Relaxed crystal structures

Mn2Pd5Cu (Cmmm), relaxed in r2SCAN:
{"group": "Cmmm", "cell": {"a": 7.888, "b": 7.462, "c": 3.928}, "sites": [["Cu", "2a", 0, 0, 0], ["Mn", "4h", 0.2595, 0, 0.5], ["Pd", "2b", 0.5, 0, 0], ["Pd", "4e", 0.25, 0.25, 0], ["Pd", "4j", 0, 0.2321, 0.5]]}

MnPd2Ag (I4/mmm), relaxed in r2SCAN:
{"group": "I4/mmm", "cell": {"a": 4.099, "c": 7.384}, "sites": [["Mn", "2a", 0, 0, 0], ["Pd", "4d", 0, 0.5, 0.25], ["Ag", "2b", 0, 0, 0.5]]}

MnPd6Zn5 (Cmmm), relaxed in r2SCAN:
{"group": "Cmmm", "cell": {"a": 4.09, "b": 12.263, "c": 6.742}, "sites": [["Mn", "2a", 0, 0, 0], ["Pd", "4l", 0, 0.5, 0.255], ["Pd", "8n", 0, 0.168, 0.2521], ["Zn", "2d", 0, 0, 0.5], ["Zn", "4i", 0, 0.3347, 0], ["Zn", "4j", 0, 0.3341, 0.5]]}

PdAg (Pm-3m), relaxed in r2SCAN:
{"group": "Pm-3m", "cell": {"a": 3.184}, "sites": [["Pd", "1a", 0, 0, 0], ["Ag", "1b", 0.5, 0.5, 0.5]]}
